Relaxed surfaces of HfNiH3 (Cmcm)

Miller indices refer to the conventional cell with roughly a = 3.5 Å, b = 10.3 Å, c = 4.3 Å. A slab's termination, or an adsorbate's site, needn't be the most stable one. Unless it was free, the lattice is the bulk crystal's, which may come from another functional.

A (021) slab (18 H, 6 Hf and 6 Ni atoms), relaxed in RPBE:
30
Lattice="3.508 0 0 -1.754 6.7974 0 0 0 24.288" pbc="T T F"
H 0 4.333 7.327
H 1.754 2.392 7.404
Ni 0 2.72 7.688
H 1.754 6.565 8.147
Hf 1.754 4.393 8.715
Hf 1.754 0.852 8.907
H 0 5.588 9.144
H 0 1.079 10.041
H 1.754 2.739 10.124
Ni 0 2.785 10.197
Ni 0 5.287 10.802
H 1.754 5.294 10.834
H 1.754 0.161 10.895
H 0 2.519 11.805
Hf 0 0.411 12.035
Hf 1.754 3.628 12.253
H 1.754 1.52 12.483
H 0 3.877 13.393
Ni 0 5.549 13.486
H 1.754 5.543 13.454
Ni 1.754 1.254 14.091
H 0 1.3 14.164
H 1.754 2.96 14.247
H 0 5.248 15.144
Hf 0 3.187 15.381
Hf 1.754 6.443 15.573
H 1.754 4.271 16.141
Ni 1.754 1.319 16.6
H 0 1.647 16.884
H 0 6.503 16.961

A (021) slab with H added as an adsorbate (37 H, 12 Hf and 12 Ni atoms), relaxed in RPBE with the first 34 atoms held:
61
Lattice="7.016 0 0 -1.754 6.7974 0 0 0 24.288" pbc="T T F"
H 0 4.333 6.077
H 3.508 4.333 6.077
H 1.754 2.392 6.154
H 5.262 2.392 6.154
Ni 0 2.72 6.438
Ni 3.508 2.72 6.438
H 1.754 6.565 6.897
H 5.262 6.565 6.897
Hf 1.754 4.393 7.465
Hf 5.262 4.393 7.465
Hf 1.754 0.852 7.657
Hf 5.262 0.852 7.657
H 0 5.588 7.894
H 3.508 5.588 7.894
H 0 1.079 8.791
H 3.508 1.079 8.791
H 1.754 2.739 8.874
H 5.262 2.739 8.874
Ni 0 2.785 8.947
Ni 3.508 2.785 8.947
H 1.754 0.161 9.645
H 5.262 0.161 9.645
Ni 0 5.287 9.552
H 1.754 5.294 9.584
Ni 3.508 5.287 9.552
H 5.262 5.294 9.584
H 0 2.519 10.555
H 3.508 2.519 10.555
Hf 0 0.411 10.785
Hf 3.508 0.411 10.785
Hf 1.754 3.628 11.003
Hf 5.262 3.628 11.003
H 1.754 1.52 11.233
H 5.262 1.52 11.233
H 0.009 3.861 12.172
H 3.497 3.858 12.167
Ni -0.008 5.532 12.221
H 1.756 5.538 12.188
H 5.258 5.541 12.191
Ni 3.511 5.55 12.209
Ni 1.745 1.244 12.84
Ni 5.277 1.276 12.846
H 0.009 1.304 12.943
H 3.499 1.335 12.919
H 1.749 2.925 13.035
H 5.264 2.969 13.03
H 3.531 5.249 13.865
H -0.019 5.261 13.902
Hf 0.015 3.194 14.187
Hf 3.489 3.19 14.176
Hf 1.766 6.443 14.258
Hf 5.251 6.39 14.298
H 1.761 4.437 14.702
H 5.26 4.255 14.931
Ni 5.267 1.287 15.363
Ni 1.747 1.36 15.423
H -0.054 1.439 15.594
H 3.567 1.454 15.586
H 1.745 2.897 15.605
H 0.004 6.562 15.63
H 3.505 6.459 15.674

A (021) slab with H added as an adsorbate (37 H, 12 Hf and 12 Ni atoms), relaxed in RPBE with the first 34 atoms held:
61
Lattice="7.016 0 0 -1.754 6.7974 0 0 0 24.288" pbc="T T F"
H 0 4.333 6.077
H 3.508 4.333 6.077
H 1.754 2.392 6.154
H 5.262 2.392 6.154
Ni 0 2.72 6.438
Ni 3.508 2.72 6.438
H 1.754 6.565 6.897
H 5.262 6.565 6.897
Hf 1.754 4.393 7.465
Hf 5.262 4.393 7.465
Hf 1.754 0.852 7.657
Hf 5.262 0.852 7.657
H 0 5.588 7.894
H 3.508 5.588 7.894
H 0 1.079 8.791
H 3.508 1.079 8.791
H 1.754 2.739 8.874
H 5.262 2.739 8.874
Ni 0 2.785 8.947
Ni 3.508 2.785 8.947
H 1.754 0.161 9.645
H 5.262 0.161 9.645
Ni 0 5.287 9.552
H 1.754 5.294 9.584
Ni 3.508 5.287 9.552
H 5.262 5.294 9.584
H 0 2.519 10.555
H 3.508 2.519 10.555
Hf 0 0.411 10.785
Hf 3.508 0.411 10.785
Hf 1.754 3.628 11.003
Hf 5.262 3.628 11.003
H 1.754 1.52 11.233
H 5.262 1.52 11.233
H 3.514 3.876 12.13
H 0.014 3.856 12.177
Ni -0.05 5.517 12.24
H 1.756 5.516 12.155
H 5.259 5.55 12.229
Ni 3.555 5.558 12.216
Ni 5.228 1.274 12.834
Ni 1.736 1.251 12.863
H 3.494 1.264 12.864
H 0.001 1.317 13.004
H 1.769 2.925 13.031
H 5.315 2.935 13.051
H -0.072 5.23 13.921
H 3.57 5.307 13.886
Hf 3.56 3.259 14.154
Hf 1.721 6.305 14.214
Hf 0.084 3.147 14.274
Hf 5.244 6.492 14.399
H 1.773 4.351 14.765
H 5.29 4.295 14.952
Ni 4.915 1.305 15.381
Ni 2.194 1.474 15.391
H 6.528 1.511 15.472
H 0.03 6.623 15.603
H 3.401 6.478 15.651
H 1.234 2.681 15.863
H 3.615 2.152 16.026

A (021) slab with H added as an adsorbate (37 H, 12 Hf and 12 Ni atoms), relaxed in RPBE with the first 34 atoms held:
61
Lattice="7.016 0 0 -1.754 6.7974 0 0 0 24.288" pbc="T T F"
H 0 4.333 6.077
H 3.508 4.333 6.077
H 1.754 2.392 6.154
H 5.262 2.392 6.154
Ni 0 2.72 6.438
Ni 3.508 2.72 6.438
H 1.754 6.565 6.897
H 5.262 6.565 6.897
Hf 1.754 4.393 7.465
Hf 5.262 4.393 7.465
Hf 1.754 0.852 7.657
Hf 5.262 0.852 7.657
H 0 5.588 7.894
H 3.508 5.588 7.894
H 0 1.079 8.791
H 3.508 1.079 8.791
H 1.754 2.739 8.874
H 5.262 2.739 8.874
Ni 0 2.785 8.947
Ni 3.508 2.785 8.947
H 1.754 0.161 9.645
H 5.262 0.161 9.645
Ni 0 5.287 9.552
H 1.754 5.294 9.584
Ni 3.508 5.287 9.552
H 5.262 5.294 9.584
H 0 2.519 10.555
H 3.508 2.519 10.555
Hf 0 0.411 10.785
Hf 3.508 0.411 10.785
Hf 1.754 3.628 11.003
Hf 5.262 3.628 11.003
H 1.754 1.52 11.233
H 5.262 1.52 11.233
H 3.514 3.887 12.099
H -0.003 3.887 12.151
Ni -0.051 5.528 12.25
H 1.771 5.528 12.172
H 5.249 5.544 12.195
Ni 3.543 5.553 12.219
Ni 5.238 1.245 12.846
Ni 1.736 1.253 12.873
H 3.505 1.254 12.885
H -0.014 1.274 12.995
H 1.725 2.938 12.999
H 5.317 2.928 13.015
H -0.058 5.252 13.932
H 3.572 5.29 13.868
Hf 3.539 3.224 14.089
Hf 0.002 3.198 14.28
Hf 1.749 6.295 14.258
Hf 5.27 6.528 14.463
H 1.832 4.236 14.789
H 5.207 4.281 14.843
Ni 2.211 1.321 15.377
Ni 4.954 1.303 15.399
H -0.346 1.49 15.537
H 3.435 6.469 15.681
H -0.013 6.569 15.718
H 3.571 2.172 15.952
H 0.08 3.772 16.03
